Relaxed structures: Pm-3m YZn(110) on R-3m GaGeTe(0001)

4 cells of YZn(110) on 5 of GaGeTe(0001), with [001] along [10-10]; the film is strained by +0.9% and −1.2% in the plane and +0.3% along its normal. The learned potential PET-MAD placed the film on the substrate, for up to three pairs of terminations. DFT then relaxed up to 6 Å on each side of the interface, with the rest of the substrate held and the rest of the film rigid, and the same atoms of each slab alone.

The interface (20 Ga, 20 Ge, 20 Te, 20 Y and 20 Zn atoms), relaxed in r2SCAN+rVV10:
100
Lattice="0 7.0215 0 -10.1347 -3.5107 0 0 0 46.08" pbc="T T F"
Te -10.127 -3.508 6.683
Te -8.1 0.002 6.683
Te -4.046 0.002 6.683
Te -6.073 3.513 6.683
Te -2.019 3.513 6.683
Ga -8.101 -2.338 7.939
Ga -10.128 1.173 7.939
Ga -6.074 1.173 7.939
Ga -2.021 1.173 7.939
Ga -4.047 4.684 7.939
Ge -8.107 -2.341 10.363
Ge -6.08 1.17 10.363
Ge -2.026 1.17 10.363
Ge -4.053 4.681 10.363
Ge 0.001 4.681 10.363
Ge -6.081 -1.17 11.175
Ge -8.108 2.34 11.175
Ge -4.054 2.341 11.175
Ge 0 2.341 11.175
Ge -2.027 5.851 11.175
Ga -6.081 -1.17 13.599
Ga -8.108 2.34 13.599
Ga -4.054 2.341 13.599
Ga 0 2.341 13.599
Ga -2.027 5.851 13.599
Te -8.108 0 14.859
Te -4.054 0 14.859
Te 0 0 14.859
Te -6.081 3.511 14.859
Te -2.027 3.511 14.859
Te -6.081 -1.17 18.425
Te -8.108 2.34 18.425
Te -4.054 2.341 18.425
Te 0 2.341 18.425
Te -2.027 5.851 18.425
Ga -8.108 0 19.685
Ga -4.054 0 19.685
Ga 0 0 19.685
Ga -6.081 3.511 19.685
Ga -2.027 3.511 19.685
Ge -8.108 0 22.109
Ge -4.054 0 22.109
Ge 0 0 22.109
Ge -6.081 3.511 22.109
Ge -2.027 3.511 22.109
Ge -8.109 -2.345 22.921
Ge -10.129 1.164 22.921
Ge -6.075 1.164 22.922
Ge -2.025 1.165 22.873
Ge -4.056 4.674 22.922
Ga -2.037 1.55 25.309
Ga -8.158 -2.079 25.41
Ga -10.105 1.289 25.403
Ga -6.013 1.405 25.414
Ga -4.11 4.802 25.411
Te -2.035 6.064 26.593
Te -8.093 2.523 26.814
Te -6.106 -0.975 26.878
Te -0.063 2.537 26.94
Te -3.997 2.535 26.962
Y -2.1 0.922 29.165
Y -7.154 0.907 29.32
Y -7.23 4.414 29.3
Y -2.123 4.429 29.26
Zn -4.619 -0.886 29.556
Zn -9.673 -0.785 29.608
Zn -9.743 2.597 29.569
Zn -4.703 2.693 29.603
Zn -2.111 6.165 31.731
Zn -7.173 -0.874 31.809
Zn -7.2 2.642 31.808
Zn -2.123 2.626 31.761
Y -9.734 -2.635 31.897
Y -9.72 0.884 31.929
Y -4.631 0.873 31.902
Y -4.657 4.397 31.918
Zn -9.72 -0.871 34.364
Zn -4.653 -0.871 34.364
Y -7.186 0.884 34.364
Y -2.119 0.884 34.364
Zn -9.72 2.639 34.364
Zn -4.653 2.639 34.364
Y -7.186 4.395 34.364
Y -2.119 4.395 34.364
Y -9.72 -2.625 36.861
Zn -7.182 -0.871 36.907
Y -9.72 0.885 36.861
Y -4.653 0.885 36.861
Zn -7.182 2.64 36.907
Zn -2.115 2.64 36.907
Y -4.653 4.396 36.861
Zn -2.115 6.151 36.907
Zn -9.721 -0.874 39.323
Zn -4.654 -0.874 39.323
Zn -9.721 2.637 39.323
Zn -4.654 2.637 39.323
Y -7.184 0.88 39.361
Y -2.117 0.88 39.361
Y -7.184 4.39 39.361
Y -2.117 4.39 39.361

The strained slab of Pm-3m YZn(110) alone (20 Y and 20 Zn atoms), relaxed in r2SCAN+rVV10:
40
Lattice="0 7.0215 0 -10.1347 -3.5107 0 0 0 23.04" pbc="T T F"
Y -7.191 0.85 6.523
Y -2.123 0.85 6.523
Y -7.191 4.361 6.523
Y -2.123 4.361 6.523
Zn -9.727 -0.906 6.562
Zn -4.66 -0.905 6.562
Zn -9.727 2.605 6.562
Zn -4.66 2.605 6.562
Y -9.726 -2.662 9.024
Zn -7.189 -0.904 8.977
Y -9.726 0.849 9.024
Y -4.659 0.849 9.024
Zn -7.189 2.607 8.977
Zn -2.122 2.607 8.977
Y -4.659 4.36 9.024
Zn -2.122 6.118 8.977
Zn -9.728 -0.904 11.52
Zn -4.661 -0.904 11.52
Y -7.195 0.852 11.52
Y -2.127 0.852 11.52
Zn -9.728 2.607 11.52
Zn -4.661 2.607 11.52
Y -7.195 4.362 11.52
Y -2.127 4.363 11.52
Y -9.728 -2.658 14.018
Y -9.728 0.853 14.018
Y -4.661 0.853 14.018
Y -4.661 4.364 14.018
Zn -7.19 -0.903 14.063
Zn -7.19 2.608 14.063
Zn -2.123 2.608 14.063
Zn -2.123 6.119 14.063
Zn -9.729 -0.906 16.48
Zn -4.662 -0.906 16.48
Y -7.192 0.847 16.517
Y -2.125 0.847 16.517
Zn -9.729 2.605 16.48
Zn -4.662 2.605 16.48
Y -7.192 4.358 16.517
Y -2.125 4.358 16.517
